Relaxed surfaces of Ca7Bi3N2 (Cmmm)

Miller indices refer to the conventional cell with roughly a = 5.0 Å, b = 25.2 Å, c = 4.8 Å. A slab's termination, or an adsorbate's site, needn't be the most stable one. Unless it was free, the lattice is the bulk crystal's, which may come from another functional.

A (010) slab (3 Bi, 7 Ca and 2 N atoms), relaxed in r2SCAN:
12
Lattice="4.8121 0 0 0 4.9103 0 0 0 24.7625" pbc="T T F"
Ca 0 0 7.503
Bi 2.406 2.455 7.577
N 0 0 9.905
Ca 2.406 0 9.907
Ca 0 2.455 9.914
Ca 0 0 12.381
Bi 2.406 2.455 12.381
Ca 0 2.455 14.848
N 0 0 14.857
Ca 2.406 0 14.856
Bi 2.406 2.455 17.185
Ca 0 0 17.259

A (121) slab (21 Bi, 49 Ca and 14 N atoms), relaxed in r2SCAN with the first 32 atoms held:
84
Lattice="6.8751 0 0 -0.1389 26.35 0 0 0 26.2443" pbc="T T F"
Ca 1.754 7.128 11.216
Bi 5.191 7.212 11.239
N 3.507 1.481 11.47
Ca 3.438 14.637 11.465
Ca 0 14.65 11.469
N 1.754 9.453 11.844
Ca 1.684 22.647 11.849
Ca 5.122 22.633 11.846
Bi 0.069 3.722 12.076
Ca 3.507 3.806 12.099
Ca 1.754 11.83 12.487
Bi 5.191 11.83 12.487
Ca 0 19.854 12.875
Bi 3.438 19.938 12.898
Ca 1.823 1.014 13.124
Ca 5.261 1.027 13.128
N 1.754 14.207 13.129
Ca 0.069 9.023 13.508
Ca 3.507 9.01 13.505
N 0 22.18 13.503
Bi 5.191 16.449 13.735
Ca 1.754 16.533 13.758
Ca 0 24.557 14.146
Bi 3.438 24.557 14.146
Ca 5.261 6.231 14.534
Bi 1.823 6.315 14.557
N 0.139 0.584 14.788
Ca 0.069 13.74 14.783
Ca 3.507 13.754 14.787
N 5.261 8.557 15.162
Ca 1.754 21.737 15.164
Ca 5.191 21.75 15.167
Ca 0.131 0.995 6.925
Bi 3.325 26.218 7.465
Ca 5.16 8.275 7.768
Bi 1.882 7.586 7.906
Ca 0.032 15.566 8.334
N 0.1 2.522 8.394
Ca 3.443 15.526 8.364
Ca 5.209 12.365 8.644
Ca 4.919 23.609 8.624
N 5.226 10.206 8.716
Ca 1.597 23.654 8.653
Ca 0.149 4.672 8.785
Bi 3.777 5.422 9.085
Bi 1.751 12.832 9.055
Bi 6.619 20.903 9.373
Ca 5.241 1.823 9.728
N 5.192 15.37 9.704
Ca 3.138 20.633 9.729
Ca 1.779 1.809 9.775
Ca 0.116 9.924 10.089
Ca 3.447 9.916 10.104
N 3.263 23.005 10.059
Bi 1.766 17.382 10.295
Ca 5.133 17.557 10.666
Bi -0.098 25.419 10.808
Ca 3.361 25.509 10.869
Bi 3.627 2.845 15.317
Ca 0.117 2.947 15.293
Ca 5.347 10.918 15.68
Bi 1.894 10.936 15.886
Ca 3.501 18.846 15.962
Bi -0.009 18.979 16.383
Ca 5.369 0.147 16.475
Ca 1.85 0.268 16.495
N 5.407 13.336 16.598
N 2.255 6.991 16.681
Ca 0.299 8.019 16.8
Ca 5.533 15.807 16.891
N 3.44 20.989 16.938
Ca 3.869 8.342 17.076
Bi 2.04 15.474 17.272
Ca 2.259 4.942 17.474
Bi 0.015 23.562 17.609
Bi 5.598 5.209 17.893
N 3.464 26.279 17.896
Ca 0.243 12.816 17.961
Ca 3.745 12.827 18.002
Ca 3.418 24.136 17.984
Ca 1.716 20.856 18.294
Ca 5.194 20.889 18.267
Bi 0.222 2.6 18.683
Ca 3.83 1.902 18.76

A (311) slab (21 Bi, 49 Ca and 14 N atoms), relaxed in r2SCAN:
84
Lattice="13.8185 0 0 5.8996 14.061 0 0 0 25.5499" pbc="T T F"
Ca 3.536 1.283 7.649
Ca 6.326 8.536 7.685
Ca 11.283 5.764 7.758
Ca 15.265 4.121 8.113
Bi 4.747 11.254 8.134
Bi 13.028 13.523 8.052
N 13.407 5.353 8.161
N 4.115 3.261 8.391
Bi 9.507 9.001 8.532
Ca 11.309 0.419 8.743
Ca 6.437 2.592 8.691
Ca 14.064 7.39 8.878
Ca 7.751 12.213 9.119
Bi 9.742 3.374 9.25
Ca 4.646 5.407 9.255
Ca 12.68 10.488 9.413
Bi 0.568 1.353 9.62
N 5.688 7.506 9.568
N 14.84 9.465 9.624
Ca 17.124 8.723 9.653
Ca 15.691 11.636 9.932
Bi 10.655 13.581 10.008
Ca 7.886 6.533 10.149
Ca 12.787 4.419 10.229
Ca 3.51 2.62 10.684
Ca 6.439 9.582 10.713
Ca 8.506 0.622 10.904
Bi 11.434 7.588 10.86
N 16.647 13.719 10.875
Ca 18.873 12.649 11.107
Bi 15.874 5.759 11.219
N 7.405 11.693 11.34
Bi 6.391 3.926 11.614
Ca 9.558 10.712 11.593
Ca 11.565 1.733 11.796
Ca 14.486 8.894 11.85
Ca 8.119 13.855 12.194
Ca 10.094 4.732 12.419
Ca 5.108 6.879 12.368
Bi 13.257 11.855 12.446
N 12.356 3.862 12.585
Ca 14.622 2.889 12.775
Bi 17.572 9.919 12.775
N 3.069 1.915 12.965
Ca 5.331 1.046 13.131
Bi 8.068 7.984 13.104
Ca 16.217 12.959 13.182
Ca 13.206 5.983 13.356
Ca 6.839 10.944 13.7
Ca 3.86 4.045 13.754
Bi 9.034 1.851 13.936
Ca 11.767 9.126 13.957
N 13.92 8.145 14.21
Bi 13.37 0.018 14.331
Ca 16.271 7.189 14.443
Ca 6.92 5.156 14.646
N 4.678 6.119 14.674
Bi 9.891 12.25 14.69
Ca 14.886 10.257 14.837
Ca 11.915 3.158 14.866
Ca 2.638 1.358 15.321
Ca 13.439 13.305 15.401
Bi 10.669 6.257 15.542
Ca 5.634 8.202 15.618
Bi 14.857 4.425 15.93
N 6.485 10.374 15.926
Ca 18.019 11.115 15.897
N 15.637 12.332 15.982
Ca 8.645 9.35 16.137
Ca 10.779 0.37 16.294
Bi 5.684 2.404 16.3
Ca 13.574 7.626 16.431
Ca 7.26 12.449 16.672
Ca 4.117 5.359 16.807
Ca 8.988 3.185 16.858
Bi 11.817 10.837 17.018
N 11.31 2.516 17.159
N 2.018 0.424 17.389
Ca 13.978 1.656 17.437
Bi 16.578 8.585 17.416
Bi 8.297 6.316 17.498
Ca 4.142 0.014 17.792
Ca 11.889 4.494 17.901
Ca 14.999 11.303 17.865

A (111) slab (12 Bi, 28 Ca and 8 N atoms), relaxed in r2SCAN with the first 18 atoms held:
48
Lattice="6.8751 0 0 -1.7535 12.8344 0 0 0 28.6418" pbc="T T F"
Ca 1.892 6.626 12.294
Bi 5.33 6.713 12.305
N 1.892 9.014 12.616
Bi -1.545 11.454 12.946
Ca 1.892 11.454 12.946
N 3.646 1.06 13.276
Bi 0.208 3.361 13.587
Ca 3.646 3.447 13.598
Ca 0.208 8.803 14.322
Ca 3.646 8.789 14.32
Ca 1.962 0.811 14.976
Ca 5.399 0.824 14.978
Ca 5.399 6.166 15.7
Bi 1.962 6.253 15.711
N 5.399 8.554 16.022
Ca -1.476 10.994 16.352
Bi 1.962 10.994 16.352
N 0.278 0.599 16.682
Ca 0.235 9.508 7.826
Ca 1.875 1.742 8.338
Ca 5.302 1.695 8.349
Bi 1.533 6.87 8.909
Ca 4.995 7.087 9.045
N 5.401 9.428 9.249
Bi 1.8 11.961 9.368
Ca 5.232 11.742 9.573
N 0.161 1.54 9.711
Bi 3.662 3.759 10.007
Ca 0.088 4.084 10.426
Ca 3.426 9.25 10.778
Ca 0.057 9.148 11.042
Ca 1.924 1.281 11.614
Ca 5.353 1.255 11.629
Ca 0.293 2.948 16.925
Bi 3.749 2.916 16.996
Ca 3.62 8.518 17.63
Ca 0.261 8.359 17.961
Ca 1.91 0.321 18.47
Ca 5.465 0.292 18.463
Ca 1.988 5.62 18.907
Bi 5.372 5.263 19.053
N 2.237 7.826 19.368
Bi 5.351 10.463 19.804
N 3.674 0.221 19.863
Ca 1.893 10.863 20.17
Bi 0.213 3.028 20.34
Ca 3.802 2.307 20.437
Ca 3.888 7.802 20.783

A (153) slab (24 Bi, 56 Ca and 16 N atoms), relaxed in r2SCAN with the first 35 atoms held:
96
Lattice="13.8185 0 0 -4.293 14.8905 0 0 0 26.7004" pbc="T T F"
N 8.201 1.491 11.21
Bi 2.326 0.574 11.829
Ca 10.467 2.144 11.917
Ca 12.292 5.099 11.892
Ca 6.508 6.638 11.945
Ca 0.26 8.043 11.854
Bi 8.321 9.589 11.917
Ca 10.133 12.541 11.888
Ca 4.349 14.079 11.941
Bi 4.79 3.713 12.004
Ca 2.563 11.136 11.979
N 12.733 2.797 12.623
N 4.78 11.775 12.67
Ca 1.132 3.437 13.315
Ca 11.006 7.934 13.348
Bi -1.094 10.859 13.29
Ca 13.165 0.493 13.352
Ca 7.381 2.032 13.406
Bi 9.193 4.983 13.377
Ca 3.435 6.529 13.439
Ca 5.221 9.473 13.402
Ca 7.047 12.428 13.377
Bi 1.369 13.998 13.464
N 5.653 7.169 14.131
N 9.313 13.082 14.084
Bi 10.065 0.377 14.838
Ca 11.878 3.328 14.809
Bi -0.222 6.253 14.751
Ca 7.919 7.822 14.838
Ca 9.744 10.777 14.813
Ca -2.288 13.721 14.776
Ca 4.308 1.923 14.9
Ca 6.094 4.867 14.863
Bi 2.241 9.392 14.925
Ca 3.96 12.316 14.867
Ca 12.385 1.083 7.646
Ca 0.298 3.808 7.61
Bi 9.953 8.318 7.573
Ca 5.913 12.728 7.647
Ca 8.192 5.4 7.687
Bi 5.939 2.761 7.842
Ca 3.913 10.182 8.001
N 0.619 1.714 8.281
N 6.13 10.669 8.321
Bi 10.912 3.759 8.823
Ca 9.051 11.22 8.752
Ca 6.992 8.515 8.879
Ca 8.7 1.135 8.981
Ca -1.248 6.886 8.968
Ca -3.14 14.291 9.035
Bi 1.038 9.42 9.1
Bi 2.984 13.078 9.058
Ca 2.871 2.441 9.25
Ca 4.933 5.462 9.303
N 7.205 6.137 9.664
N -2.78 12.073 9.74
Bi 1.369 5.161 10.187
Ca -2.346 9.691 10.3
Bi 7.474 14.16 10.253
Ca 9.58 6.816 10.424
Ca -0.264 2.241 10.491
Ca 7.664 3.812 10.537
Ca -0.595 12.499 10.488
Bi 3.732 8.351 10.572
Ca 5.691 11.247 10.555
Ca 5.9 0.861 10.668
N -1.961 7.371 11.132
N 10.197 8.528 15.614
N 6.542 2.535 15.826
Ca -1.326 9.14 16.065
Bi 0.622 1.529 16.249
Ca 10.714 6.244 16.186
Ca 0.943 12.249 16.211
Ca 6.98 0.188 16.322
Ca 8.806 3.323 16.281
Ca 8.453 13.469 16.282
Bi 3.15 4.644 16.441
Bi 6.694 10.631 16.39
Ca 5.004 7.591 16.462
N 3.156 8.718 16.976
N 3.121 12.844 17.014
N 11.14 3.829 17.172
Ca 1.548 7.303 17.324
Ca -0.358 4.496 17.452
Ca 11.515 1.502 17.634
Bi 3.029 0.228 17.733
Bi -2.257 12.1 17.721
Ca 5.682 3.412 17.763
Bi 7.676 6.001 17.787
Ca 9.455 8.872 17.766
Ca 3.63 10.676 17.786
Ca 5.53 13.393 17.831
N 7.565 14.299 18.323
Bi -1.422 7.347 18.899
Ca 10.389 4.925 19.05
Ca 9.561 14.258 19.16

A (111) slab (12 Bi, 28 Ca and 8 N atoms), relaxed in r2SCAN with the first 20 atoms held:
48
Lattice="6.8751 0 0 -1.7535 12.8344 0 0 0 27.9894" pbc="T T F"
Ca 5.261 7.087 11.64
Bi 1.823 7.173 11.651
N 5.261 9.474 11.962
Ca -1.615 11.914 12.292
Bi 1.823 11.914 12.292
N 0.139 1.52 12.621
Bi 3.576 3.821 12.932
Ca 0.139 3.907 12.944
Ca 0.139 9.249 13.666
Ca 3.576 9.263 13.668
Ca 1.892 1.284 14.324
Ca 5.33 1.271 14.322
Ca 1.892 6.626 15.045
Bi 5.33 6.713 15.057
N 1.892 9.014 15.368
Bi -1.545 11.454 15.698
Ca 1.892 11.454 15.698
N 3.646 1.06 16.027
Bi 0.208 3.361 16.338
Ca 3.646 3.447 16.35
Ca 1.672 2.24 7.679
Ca 5.063 2.304 7.699
Bi 5.182 6.932 8.275
Ca 1.606 7.598 8.26
Ca 1.776 11.79 8.253
Bi 5.147 12.53 8.72
N 1.789 9.714 8.757
N 3.36 2.321 9.089
Bi -0.04 4.459 9.239
Ca 3.295 4.578 9.852
Ca 0.056 9.719 10.25
Ca 3.521 9.664 10.239
Ca 1.886 1.589 10.947
Ca 5.25 1.719 10.956
Ca 3.656 8.815 17.033
Ca 0.146 8.944 17.042
Ca 1.975 0.815 17.74
Ca 5.385 0.87 17.751
Ca 5.612 5.955 18.137
Bi 2.072 6.075 18.75
N 5.547 8.213 18.9
N 0.242 0.82 19.232
Bi 2.006 10.837 19.269
Ca 0.426 2.936 19.729
Bi 3.725 3.602 19.715
Ca -1.498 11.578 19.737
Ca 3.844 8.23 20.29
Ca 0.359 8.293 20.311

A (001) slab (9 Bi, 21 Ca and 6 N atoms), relaxed in r2SCAN with the first 12 atoms held:
36
Lattice="4.9103 0 0 2.4551 12.7188 0 0 0 27.0502" pbc="T T F"
Bi 2.455 0 12.322
Ca 4.91 2.443 12.322
Bi 2.455 4.784 12.322
Bi 4.91 7.935 12.322
Ca 2.455 10.276 12.322
Ca 0 0 14.728
Ca 2.455 2.457 14.728
N 4.91 2.462 14.728
Ca 4.91 4.871 14.728
Ca 2.455 7.848 14.728
N 2.455 10.257 14.728
Ca 4.91 10.262 14.728
Bi 2.455 0 7.545
Ca 4.91 2.308 7.497
Ca 2.455 10.41 7.497
Bi 2.455 5.439 7.602
Bi 4.91 7.28 7.602
N 4.91 2.535 9.762
N 2.455 10.184 9.762
Ca 0 0 9.889
Ca 2.455 2.515 9.905
Ca 4.91 10.204 9.905
Ca 4.91 4.958 10.149
Ca 2.455 7.761 10.149
Ca 4.91 2.386 17.098
Ca 2.455 10.333 17.098
Bi 2.455 4.715 17.166
Bi 4.91 8.004 17.166
Bi 2.455 0 17.266
Ca 4.91 4.787 19.232
Ca 2.455 7.932 19.232
Ca 0 0 19.534
N 4.91 2.438 19.502
Ca 2.455 2.49 19.534
Ca 4.91 10.229 19.534
N 2.455 10.281 19.502

A (021) slab (18 Bi, 42 Ca and 12 N atoms), relaxed in r2SCAN with the first 26 atoms held:
72
Lattice="9.8206 0 0 2.4551 13.5987 0 0 0 28.5222" pbc="T T F"
Ca 2.455 11.896 12.011
Ca 7.365 11.896 12.011
Bi 4.91 6.57 12.568
Bi 9.821 6.57 12.568
Ca 2.455 0.595 12.88
N 4.91 0.6 12.882
Ca 7.365 0.595 12.88
N 9.821 0.6 12.882
Ca 2.455 8.759 13.397
Ca 7.365 8.759 13.397
Ca 4.91 2.853 13.734
Ca 9.821 2.853 13.734
Bi 4.91 11.044 14.261
Bi 9.821 11.044 14.261
Ca 2.455 5.637 14.788
Ca 7.365 5.637 14.788
Ca 2.455 13.33 15.126
Ca 7.365 13.33 15.126
N 2.455 7.89 15.64
Ca 4.91 7.895 15.642
N 7.365 7.89 15.64
Ca 9.821 7.895 15.642
Bi 2.455 1.92 15.954
Bi 7.365 1.92 15.954
Ca 2.455 10.193 16.511
Ca 7.365 10.193 16.511
Ca 9.822 0.173 7.67
Ca 2.717 2.235 8.303
Ca 7.116 2.232 8.303
Bi 9.821 7.745 8.308
Bi 4.914 7.808 8.327
N 9.808 2.247 8.35
N 4.914 2.642 8.65
Ca 2.462 10.08 8.893
Ca 7.351 10.22 8.862
Ca 9.817 4.424 9.2
Ca 4.918 4.648 9.59
Bi 4.868 12.679 9.597
Bi 9.863 12.673 9.591
Ca 7.388 7.246 10.447
Ca 4.912 1.305 10.536
Ca 2.433 7.195 10.482
Ca 9.822 1.404 10.623
N 2.448 9.559 11.127
Ca 4.909 9.577 11.129
N 7.371 9.609 11.105
Ca 9.821 9.592 11.109
Bi 2.385 3.614 11.379
Bi 7.438 3.616 11.385
Bi 4.98 4.877 17.143
Bi 9.748 4.874 17.137
N 2.45 12.479 17.417
Ca 4.912 12.512 17.393
N 7.373 12.53 17.395
Ca 9.82 12.497 17.414
Ca 7.364 7.086 17.899
Ca 4.933 1.295 18.04
Ca 2.454 7.186 17.986
Ca 9.798 1.244 18.075
Ca 2.448 3.842 18.932
Bi 4.953 9.41 18.925
Bi 9.778 9.416 18.931
Ca 7.369 4.066 19.323
Ca 7.359 12.009 19.63
Ca 2.469 11.869 19.66
N 2.451 5.849 19.872
Bi 2.451 0.682 20.195
Bi 7.365 0.745 20.214
N 7.378 6.243 20.172
Ca 4.648 6.255 20.219
Ca 10.07 6.259 20.22
Ca 7.364 8.317 20.852

A (310) slab (21 Bi, 49 Ca and 14 N atoms), relaxed in r2SCAN with the first 32 atoms held:
84
Lattice="4.8121 0 0 0 38.2354 0 0 0 26.3043" pbc="T T F"
Ca 0 10.556 11.092
Bi 2.406 8.233 11.242
Ca 0 5.176 11.438
N 0 2.773 11.593
Ca 2.406 2.753 11.594
Ca 0 0.315 11.751
N 0 36.093 11.909
Ca 2.406 36.113 11.908
Ca 0 33.689 12.064
Bi 2.406 30.632 12.261
Ca 0 28.31 12.41
Bi 2.406 25.858 12.568
Ca 0 23.406 12.726
Bi 2.406 21.084 12.875
Ca 0 18.027 13.072
N 0 15.623 13.227
Ca 2.406 15.604 13.228
Ca 0 13.166 13.385
N 0 10.708 13.543
Ca 2.406 10.727 13.542
Ca 0 8.304 13.697
Bi 2.406 5.247 13.894
Ca 0 2.925 14.044
Bi 2.406 0.473 14.201
Ca 0 36.256 14.359
Bi 2.406 33.934 14.509
Ca 0 30.877 14.705
N 0 28.473 14.86
Ca 2.406 28.454 14.861
Ca 0 26.016 15.018
N 0 23.559 15.176
Ca 2.406 23.578 15.175
Ca 0 27.55 7.524
Bi 2.406 25.487 7.724
Ca 0 22.881 7.863
Bi 2.406 20.374 8.105
Ca 2.406 15.348 8.313
Ca 0 17.836 8.291
N 0 15.355 8.376
Ca 0 12.864 8.484
Ca 2.406 10.379 8.639
N 0 10.367 8.702
Ca 0 7.935 8.923
Bi 2.406 5.467 9.135
Ca 0 2.546 9.239
Bi 2.406 0.178 9.429
Ca 0 35.959 9.522
N 0 28.378 9.634
Bi 2.406 33.327 9.755
Ca 0 30.759 9.911
Ca 2.406 28.097 9.979
Ca 0 25.52 10.101
N 0 23.17 10.192
Ca 2.406 23.139 10.252
Ca 0 20.766 10.535
Bi 2.406 17.756 10.62
Ca 0 15.474 10.767
Bi 2.406 12.993 10.872
Ca 0 21.152 15.222
Bi 2.406 18.131 15.557
Ca 0 15.8 15.699
Bi 2.406 13.375 15.882
Ca 0 10.991 16.018
Bi 2.406 8.671 16.126
N 0 2.994 16.429
Ca 0 5.406 16.37
Ca 0 0.636 16.537
Ca 2.406 3.191 16.556
Ca 0 33.928 16.842
N 0 36.349 16.755
Ca 2.406 36.373 16.773
Bi 2.406 31.414 16.946
Ca 0 28.554 17.238
Bi 2.406 26.167 17.378
Ca 0 23.754 17.52
Bi 2.406 20.881 17.597
Ca 0 18.449 17.848
N 0 16.038 18.077
Ca 2.406 16.014 18.169
Bi 2.406 6.584 18.383
N 0 11.126 18.394
Ca 0 13.576 18.366
Ca 0 8.736 18.487
Ca 2.406 11.138 18.474
